Relaxed structures from a DFT study of CH3CH2CH2CH3 adsorbed on Al-terminated RuAl(100)

They can include metastable forms and reference structures, such as a clean host or a free molecule. Learned potentials proposed many of the starting structures, and made any amorphous part.

A slab (Al48C4H10Ru36), relaxed in rev-vdW-DF2 with the first 48 atoms held:
98
Lattice="10.7907 0 0 -4.1503 9.9606 0 0 0 27.5" pbc="T T F"
Al 0 0 6
Al 4.15 0.83 6
Al 8.3 1.66 6
Al 1.66 2.49 6
Al 5.81 3.32 6
Al -0.83 4.15 6
Al 3.32 4.98 6
Al 7.471 5.81 6
Al 0.83 6.64 6
Al 4.98 7.471 6
Al -1.66 8.3 6
Al 2.49 9.131 6
Ru 2.075 0.415 7.496
Ru 6.225 1.245 7.496
Ru -0.415 2.075 7.496
Ru 3.735 2.905 7.496
Ru 7.886 3.735 7.496
Ru 1.245 4.565 7.496
Ru 5.395 5.395 7.496
Ru -1.245 6.225 7.496
Ru 2.905 7.056 7.496
Ru 7.055 7.886 7.496
Ru 0.415 8.716 7.496
Ru 4.565 9.546 7.496
Al 0 0 8.993
Al 4.15 0.83 8.993
Al 8.3 1.66 8.993
Al 1.66 2.49 8.993
Al 5.81 3.32 8.993
Al -0.83 4.15 8.993
Al 3.32 4.98 8.993
Al 7.471 5.81 8.993
Al 0.83 6.64 8.993
Al 4.98 7.471 8.993
Al -1.66 8.3 8.993
Al 2.49 9.131 8.993
Ru 2.075 0.415 10.489
Ru 6.225 1.245 10.489
Ru -0.415 2.075 10.489
Ru 3.735 2.905 10.489
Ru 7.886 3.735 10.489
Ru 1.245 4.565 10.489
Ru 5.395 5.395 10.489
Ru -1.245 6.225 10.489
Ru 2.905 7.056 10.489
Ru 7.055 7.886 10.489
Ru 0.415 8.716 10.489
Ru 4.565 9.546 10.489
Al 0.001 0 11.967
Al 4.15 0.83 11.968
Al 8.301 1.661 11.967
Al 1.66 2.49 11.969
Al 5.81 3.32 11.967
Al -0.83 4.15 11.968
Al 3.32 4.98 11.968
Al 7.471 5.811 11.968
Al 0.83 6.641 11.969
Al 4.981 7.471 11.967
Al -1.66 8.3 11.969
Al 2.49 9.13 11.967
Ru 2.076 0.415 13.533
Ru 6.225 1.245 13.529
Ru -0.415 2.075 13.534
Ru 3.735 2.906 13.534
Ru 7.886 3.736 13.532
Ru 1.245 4.566 13.533
Ru 5.395 5.395 13.531
Ru -1.244 6.225 13.534
Ru 2.905 7.055 13.532
Ru 7.056 7.885 13.533
Ru 0.415 8.715 13.535
Ru 4.566 9.546 13.529
Al -0.001 0 14.788
Al 4.152 0.83 14.791
Al 8.299 1.659 14.789
Al 1.659 2.49 14.795
Al 5.812 3.32 14.791
Al -0.83 4.149 14.796
Al 3.321 4.981 14.795
Al 7.47 5.81 14.795
Al 0.831 6.641 14.796
Al 4.979 7.471 14.791
Al -1.66 8.3 14.796
Al 2.493 9.132 14.79
H 8.28 1.542 17.412
H 5.69 1.498 17.587
H 2.925 9.332 17.574
H 5.513 9.371 17.563
H -0.277 0.809 18.266
C 8.333 0.943 18.348
C 7.088 0.065 18.441
C 9.637 0.153 18.379
H 4.908 0.205 18.528
C 5.789 0.863 18.485
H 8.321 1.687 19.165
H 3.014 9.38 19.334
H 5.595 9.565 19.327
H 5.76 1.525 19.364

A slab (Al48C4H10Ru36), relaxed in rev-vdW-DF2 with the first 48 atoms held:
98
Lattice="10.7907 0 0 -4.1503 9.9606 0 0 0 27.5" pbc="T T F"
Al 0 0 6
Al 4.15 0.83 6
Al 8.3 1.66 6
Al 1.66 2.49 6
Al 5.81 3.32 6
Al -0.83 4.15 6
Al 3.32 4.98 6
Al 7.471 5.81 6
Al 0.83 6.64 6
Al 4.98 7.471 6
Al -1.66 8.3 6
Al 2.49 9.131 6
Ru 2.075 0.415 7.496
Ru 6.225 1.245 7.496
Ru -0.415 2.075 7.496
Ru 3.735 2.905 7.496
Ru 7.886 3.735 7.496
Ru 1.245 4.565 7.496
Ru 5.395 5.395 7.496
Ru -1.245 6.225 7.496
Ru 2.905 7.056 7.496
Ru 7.055 7.886 7.496
Ru 0.415 8.716 7.496
Ru 4.565 9.546 7.496
Al 0 0 8.993
Al 4.15 0.83 8.993
Al 8.3 1.66 8.993
Al 1.66 2.49 8.993
Al 5.81 3.32 8.993
Al -0.83 4.15 8.993
Al 3.32 4.98 8.993
Al 7.471 5.81 8.993
Al 0.83 6.64 8.993
Al 4.98 7.471 8.993
Al -1.66 8.3 8.993
Al 2.49 9.131 8.993
Ru 2.075 0.415 10.489
Ru 6.225 1.245 10.489
Ru -0.415 2.075 10.489
Ru 3.735 2.905 10.489
Ru 7.886 3.735 10.489
Ru 1.245 4.565 10.489
Ru 5.395 5.395 10.489
Ru -1.245 6.225 10.489
Ru 2.905 7.056 10.489
Ru 7.055 7.886 10.489
Ru 0.415 8.716 10.489
Ru 4.565 9.546 10.489
Al 0 0 11.967
Al 4.15 0.83 11.967
Al 8.301 1.661 11.967
Al 1.66 2.49 11.969
Al 5.81 3.32 11.967
Al -0.83 4.15 11.969
Al 3.32 4.98 11.968
Al 7.471 5.811 11.968
Al 0.83 6.641 11.969
Al 4.981 7.471 11.967
Al -1.66 8.3 11.969
Al 2.49 9.13 11.967
Ru 2.075 0.415 13.534
Ru 6.225 1.245 13.528
Ru -0.415 2.075 13.535
Ru 3.734 2.906 13.533
Ru 7.886 3.736 13.531
Ru 1.245 4.566 13.534
Ru 5.395 5.396 13.531
Ru -1.245 6.225 13.534
Ru 2.905 7.055 13.532
Ru 7.056 7.885 13.534
Ru 0.415 8.715 13.534
Ru 4.565 9.546 13.529
Al 10.79 0 14.79
Al 4.152 0.83 14.79
Al 8.298 1.659 14.789
Al 1.66 2.49 14.796
Al 5.811 3.32 14.791
Al -0.831 4.15 14.796
Al 3.32 4.981 14.795
Al 7.47 5.81 14.795
Al 0.83 6.641 14.796
Al 4.979 7.472 14.792
Al -1.66 8.3 14.796
Al 2.492 9.132 14.79
H 8.059 1.555 17.447
H 2.729 9.33 17.528
H 5.466 1.481 17.562
H 5.321 9.405 17.599
C 6.86 0.042 18.412
H 4.676 0.147 18.435
C 9.407 0.168 18.43
C 5.547 0.819 18.44
H 10.277 0.838 18.36
C 8.093 0.941 18.373
H 8.046 1.667 19.204
H 5.481 1.452 19.339
H 2.772 9.335 19.289
H 5.342 9.561 19.37

A slab (Al48C4H10Ru36), relaxed in rev-vdW-DF2 with the first 48 atoms held:
98
Lattice="10.7907 0 0 -4.1503 9.9606 0 0 0 27.5" pbc="T T F"
Al 0 0 6
Al 4.15 0.83 6
Al 8.3 1.66 6
Al 1.66 2.49 6
Al 5.81 3.32 6
Al -0.83 4.15 6
Al 3.32 4.98 6
Al 7.471 5.81 6
Al 0.83 6.64 6
Al 4.98 7.471 6
Al -1.66 8.3 6
Al 2.49 9.131 6
Ru 2.075 0.415 7.496
Ru 6.225 1.245 7.496
Ru -0.415 2.075 7.496
Ru 3.735 2.905 7.496
Ru 7.886 3.735 7.496
Ru 1.245 4.565 7.496
Ru 5.395 5.395 7.496
Ru -1.245 6.225 7.496
Ru 2.905 7.056 7.496
Ru 7.055 7.886 7.496
Ru 0.415 8.716 7.496
Ru 4.565 9.546 7.496
Al 0 0 8.993
Al 4.15 0.83 8.993
Al 8.3 1.66 8.993
Al 1.66 2.49 8.993
Al 5.81 3.32 8.993
Al -0.83 4.15 8.993
Al 3.32 4.98 8.993
Al 7.471 5.81 8.993
Al 0.83 6.64 8.993
Al 4.98 7.471 8.993
Al -1.66 8.3 8.993
Al 2.49 9.131 8.993
Ru 2.075 0.415 10.489
Ru 6.225 1.245 10.489
Ru -0.415 2.075 10.489
Ru 3.735 2.905 10.489
Ru 7.886 3.735 10.489
Ru 1.245 4.565 10.489
Ru 5.395 5.395 10.489
Ru -1.245 6.225 10.489
Ru 2.905 7.056 10.489
Ru 7.055 7.886 10.489
Ru 0.415 8.716 10.489
Ru 4.565 9.546 10.489
Al 0 0 11.968
Al 4.149 0.83 11.967
Al 8.301 1.661 11.967
Al 1.659 2.49 11.969
Al 5.81 3.32 11.967
Al -0.83 4.15 11.969
Al 3.32 4.98 11.968
Al 7.471 5.811 11.968
Al 0.83 6.64 11.968
Al 4.981 7.471 11.967
Al -1.66 8.3 11.969
Al 2.49 9.13 11.967
Ru 2.075 0.415 13.534
Ru 6.225 1.245 13.529
Ru -0.416 2.075 13.535
Ru 3.734 2.906 13.533
Ru 7.886 3.736 13.532
Ru 1.244 4.566 13.534
Ru 5.395 5.395 13.531
Ru -1.245 6.225 13.533
Ru 2.905 7.055 13.532
Ru 7.056 7.885 13.534
Ru 0.415 8.715 13.534
Ru 4.565 9.546 13.529
Al 10.789 0 14.792
Al 4.151 0.83 14.789
Al 8.298 1.659 14.79
Al 1.66 2.49 14.796
Al 5.811 3.319 14.791
Al -0.831 4.15 14.796
Al 3.32 4.981 14.795
Al 7.47 5.81 14.795
Al 0.83 6.641 14.796
Al 4.979 7.471 14.792
Al -1.659 8.3 14.795
Al 2.492 9.132 14.789
H 2.5 9.233 17.428
H 5.235 1.383 17.567
H 7.823 1.46 17.575
H 5.09 9.315 17.606
H 0.256 9.938 18.281
C 5.273 0.646 18.387
C 7.821 0.773 18.447
C 2.439 9.836 18.36
H 10.003 0.667 18.535
C 4.982 9.956 18.497
H 2.462 9.098 19.182
H 5.159 1.201 19.332
H 7.735 1.425 19.335
H 5.02 9.302 19.383

A slab (Al48C4H10Ru36), relaxed in rev-vdW-DF2 with the first 48 atoms held:
98
Lattice="10.7907 0 0 -4.1503 9.9606 0 0 0 27.5" pbc="T T F"
Al 0 0 6
Al 4.15 0.83 6
Al 8.3 1.66 6
Al 1.66 2.49 6
Al 5.81 3.32 6
Al -0.83 4.15 6
Al 3.32 4.98 6
Al 7.471 5.81 6
Al 0.83 6.64 6
Al 4.98 7.471 6
Al -1.66 8.3 6
Al 2.49 9.131 6
Ru 2.075 0.415 7.496
Ru 6.225 1.245 7.496
Ru -0.415 2.075 7.496
Ru 3.735 2.905 7.496
Ru 7.886 3.735 7.496
Ru 1.245 4.565 7.496
Ru 5.395 5.395 7.496
Ru -1.245 6.225 7.496
Ru 2.905 7.056 7.496
Ru 7.055 7.886 7.496
Ru 0.415 8.716 7.496
Ru 4.565 9.546 7.496
Al 0 0 8.993
Al 4.15 0.83 8.993
Al 8.3 1.66 8.993
Al 1.66 2.49 8.993
Al 5.81 3.32 8.993
Al -0.83 4.15 8.993
Al 3.32 4.98 8.993
Al 7.471 5.81 8.993
Al 0.83 6.64 8.993
Al 4.98 7.471 8.993
Al -1.66 8.3 8.993
Al 2.49 9.131 8.993
Ru 2.075 0.415 10.489
Ru 6.225 1.245 10.489
Ru -0.415 2.075 10.489
Ru 3.735 2.905 10.489
Ru 7.886 3.735 10.489
Ru 1.245 4.565 10.489
Ru 5.395 5.395 10.489
Ru -1.245 6.225 10.489
Ru 2.905 7.056 10.489
Ru 7.055 7.886 10.489
Ru 0.415 8.716 10.489
Ru 4.565 9.546 10.489
Al 0 0 11.968
Al 4.15 0.83 11.967
Al 8.3 1.66 11.968
Al 1.66 2.49 11.969
Al 5.81 3.32 11.968
Al -0.83 4.149 11.967
Al 3.32 4.98 11.968
Al 7.47 5.81 11.967
Al 0.831 6.64 11.967
Al 4.981 7.471 11.968
Al -1.661 8.301 11.967
Al 2.49 9.131 11.967
Ru 2.075 0.414 13.535
Ru 6.226 1.245 13.533
Ru -0.416 2.074 13.533
Ru 3.736 2.905 13.534
Ru 7.885 3.735 13.532
Ru 1.246 4.565 13.534
Ru 5.395 5.395 13.533
Ru -1.245 6.225 13.528
Ru 2.906 7.055 13.532
Ru 7.055 7.886 13.532
Ru 0.415 8.716 13.529
Ru 4.566 9.546 13.533
Al 4.151 0.829 14.791
Al 8.3 1.66 14.796
Al 1.66 2.49 14.795
Al 5.811 3.32 14.796
Al -0.83 4.151 14.789
Al 3.319 4.981 14.796
Al 7.471 5.811 14.791
Al 0.829 6.642 14.789
Al 4.981 7.47 14.794
Al -1.658 8.297 14.789
Al 2.49 9.129 14.791
Al -4.15 9.96 14.796
H -1.486 7.994 17.44
H -1.432 5.399 17.533
H 0.688 6.798 17.503
H 0.642 9.386 17.609
H 3.399 0.238 18.362
H -0.1 4.591 18.396
C -0.766 5.467 18.411
C 0.019 6.775 18.39
C -0.87 8.015 18.365
C -0.088 9.323 18.434
H -1.595 7.964 19.197
H -1.396 5.397 19.311
H 0.693 6.825 19.264
H 0.472 9.4 19.379

A slab (Al48C4H10Ru36), relaxed in rev-vdW-DF2 with the first 48 atoms held:
98
Lattice="10.7907 0 0 -4.1503 9.9606 0 0 0 27.5" pbc="T T F"
Al 0 0 6
Al 4.15 0.83 6
Al 8.3 1.66 6
Al 1.66 2.49 6
Al 5.81 3.32 6
Al -0.83 4.15 6
Al 3.32 4.98 6
Al 7.471 5.81 6
Al 0.83 6.64 6
Al 4.98 7.471 6
Al -1.66 8.3 6
Al 2.49 9.131 6
Ru 2.075 0.415 7.496
Ru 6.225 1.245 7.496
Ru -0.415 2.075 7.496
Ru 3.735 2.905 7.496
Ru 7.886 3.735 7.496
Ru 1.245 4.565 7.496
Ru 5.395 5.395 7.496
Ru -1.245 6.225 7.496
Ru 2.905 7.056 7.496
Ru 7.055 7.886 7.496
Ru 0.415 8.716 7.496
Ru 4.565 9.546 7.496
Al 0 0 8.993
Al 4.15 0.83 8.993
Al 8.3 1.66 8.993
Al 1.66 2.49 8.993
Al 5.81 3.32 8.993
Al -0.83 4.15 8.993
Al 3.32 4.98 8.993
Al 7.471 5.81 8.993
Al 0.83 6.64 8.993
Al 4.98 7.471 8.993
Al -1.66 8.3 8.993
Al 2.49 9.131 8.993
Ru 2.075 0.415 10.489
Ru 6.225 1.245 10.489
Ru -0.415 2.075 10.489
Ru 3.735 2.905 10.489
Ru 7.886 3.735 10.489
Ru 1.245 4.565 10.489
Ru 5.395 5.395 10.489
Ru -1.245 6.225 10.489
Ru 2.905 7.056 10.489
Ru 7.055 7.886 10.489
Ru 0.415 8.716 10.489
Ru 4.565 9.546 10.489
Al 0 0 11.967
Al 4.151 0.83 11.969
Al 8.3 1.66 11.968
Al 1.661 2.49 11.968
Al 5.81 3.32 11.969
Al -0.83 4.15 11.967
Al 3.32 4.98 11.969
Al 7.47 5.81 11.967
Al 0.83 6.641 11.967
Al 4.98 7.47 11.967
Al -1.66 8.301 11.967
Al 2.49 9.131 11.969
Ru 2.075 0.416 13.532
Ru 6.225 1.245 13.534
Ru -0.415 2.075 13.531
Ru 3.735 2.905 13.533
Ru 7.885 3.735 13.532
Ru 1.246 4.565 13.533
Ru 5.395 5.395 13.534
Ru -1.245 6.225 13.529
Ru 2.905 7.055 13.533
Ru 7.055 7.885 13.529
Ru 0.415 8.716 13.535
Ru 4.564 9.546 13.533
Al 0.001 -0.001 14.791
Al 4.149 0.83 14.796
Al 8.301 1.661 14.795
Al 1.66 2.49 14.795
Al 5.811 3.321 14.796
Al -0.831 4.151 14.791
Al 3.321 4.98 14.795
Al 7.473 5.812 14.789
Al 0.829 6.64 14.791
Al 4.981 7.471 14.789
Al -1.663 8.299 14.789
Al 2.49 9.131 14.796
H 7.572 5.961 17.448
H -2.002 8.129 17.519
H -0.624 5.997 17.582
H 6.197 8.1 17.564
H 5.358 6.727 18.326
C 7.539 6.587 18.367
C 6.238 7.382 18.401
C -2.003 7.464 18.409
C -0.704 6.665 18.457
H 0.179 7.322 18.459
H 7.566 5.869 19.206
H 6.152 7.96 19.334
H -2.061 8.141 19.28
H -0.66 6.035 19.359
